Relaxed crystal structures

SrPd4Te2 (P42/mnm), relaxed in r2SCAN:
{"group": "P4_2/mnm", "cell": {"a": 8.106, "c": 4.367}, "sites": [["Sr", "2a", 0, 0, 0], ["Pd", "8i", 0.1415, 0.6012, 0], ["Te", "4f", 0.2808, 0.2808, 0]]}

BiPd2Te3 (P21), relaxed in r2SCAN:
{"group": "P2_1", "cell": {"a": 6.666, "b": 6.734, "c": 6.694, "beta": 91.31}, "sites": [["Pd", "2a", 0.0053, 0.0046, 0.7476], ["Pd", "2a", 0.5001, 0, 0.256], ["Bi", "2a", 0.3681, 0.3711, 0.1158], ["Te", "2a", 0.1278, 0.6299, 0.628], ["Te", "2a", 0.623, 0.6267, 0.3761], ["Te", "2a", 0.8712, 0.3746, 0.8757]]}
